Relaxed structures: P63mc GaN(10-10) on Pmn21 Cu2HgSiSe4(110)

4 cells of GaN(10-10) on 1 of Cu2HgSiSe4(110), with [1-210] along [001]; the film is strained by +3.3% and +1.1% in the plane and −1.4% along its normal. The learned potential PET-MAD placed the film on the substrate, for up to three pairs of terminations. DFT then relaxed up to 6 Å on each side of the interface, with the rest of the substrate held and the rest of the film rigid, and the same atoms of each slab alone.

The strained slab of P63mc GaN(10-10) alone (56 Ga and 56 N atoms), relaxed in r2SCAN+rVV10:
112
Lattice="6.5741 0 0 0 10.4835 0 0 0 30.24" pbc="T T F"
N 0.666 3.038 6.621
N 3.953 3.038 6.621
N 0.666 8.28 6.622
N 3.953 8.28 6.621
Ga 0.666 1.232 6.82
Ga 3.953 1.232 6.82
Ga 0.666 6.474 6.82
Ga 3.953 6.474 6.82
Ga 2.31 3.678 7.336
Ga 5.597 3.678 7.336
Ga 2.31 8.92 7.336
Ga 5.597 8.92 7.336
N 2.31 0.409 7.384
N 5.597 0.409 7.384
N 2.31 5.651 7.384
N 5.597 5.65 7.384
Ga 2.31 1.105 9.289
Ga 5.596 1.105 9.289
N 2.309 3.063 9.271
N 5.596 3.063 9.271
Ga 2.31 6.347 9.289
Ga 5.596 6.347 9.289
N 2.309 8.305 9.271
N 5.596 8.305 9.271
N 0.666 0.433 10.111
N 3.953 0.432 10.111
Ga 0.666 3.692 10.119
Ga 3.953 3.692 10.119
N 0.666 5.674 10.111
N 3.953 5.674 10.111
Ga 0.666 8.934 10.119
Ga 3.953 8.934 10.119
Ga 0.666 1.088 11.957
Ga 3.953 1.088 11.957
N 0.665 3.063 11.973
N 3.952 3.063 11.973
Ga 0.666 6.33 11.957
Ga 3.953 6.33 11.957
N 0.665 8.305 11.973
N 3.952 8.305 11.973
N 2.31 0.442 12.833
N 5.597 0.442 12.833
Ga 2.308 3.709 12.848
Ga 5.595 3.709 12.848
N 2.31 5.683 12.833
N 5.597 5.683 12.833
Ga 2.308 8.95 12.848
Ga 5.595 8.95 12.848
Ga 2.309 1.088 14.675
Ga 5.596 1.088 14.675
N 2.308 3.063 14.691
N 5.595 3.063 14.691
Ga 2.309 6.33 14.675
Ga 5.596 6.33 14.675
N 2.308 8.305 14.691
N 5.595 8.305 14.691
N 0.666 0.442 15.55
N 3.953 0.442 15.55
Ga 0.665 3.709 15.566
Ga 3.952 3.709 15.566
N 0.666 5.683 15.55
N 3.953 5.683 15.55
Ga 0.665 8.95 15.566
Ga 3.952 8.95 15.566
Ga 0.666 1.088 17.392
Ga 3.953 1.088 17.392
N 0.665 3.063 17.409
N 3.952 3.063 17.409
Ga 0.666 6.33 17.392
Ga 3.953 6.33 17.392
N 0.665 8.305 17.409
N 3.952 8.305 17.409
N 2.31 0.442 18.268
N 5.597 0.442 18.268
Ga 2.308 3.709 18.284
Ga 5.595 3.709 18.284
N 2.31 5.683 18.268
N 5.597 5.683 18.268
Ga 2.308 8.95 18.284
Ga 5.595 8.95 18.284
Ga 2.31 1.071 20.119
Ga 5.598 1.071 20.119
N 2.309 3.052 20.131
N 5.596 3.052 20.131
Ga 2.31 6.313 20.119
Ga 5.598 6.313 20.119
N 2.309 8.294 20.131
N 5.596 8.294 20.131
Ga 0.666 3.725 20.946
Ga 3.953 3.725 20.946
Ga 0.666 8.967 20.946
Ga 3.953 8.967 20.946
N 0.667 0.442 20.975
N 3.954 0.442 20.975
N 0.667 5.684 20.975
N 3.954 5.684 20.975
Ga 0.669 1.058 22.902
Ga 3.956 1.058 22.902
N 0.668 3.029 22.859
N 3.955 3.029 22.859
Ga 0.669 6.3 22.902
Ga 3.956 6.3 22.902
N 0.668 8.271 22.859
N 3.955 8.271 22.859
Ga 2.311 3.854 23.416
Ga 5.598 3.854 23.416
Ga 2.311 9.096 23.416
Ga 5.598 9.096 23.416
N 2.311 0.418 23.634
N 5.598 0.418 23.634
N 2.311 5.66 23.634
N 5.598 5.66 23.634
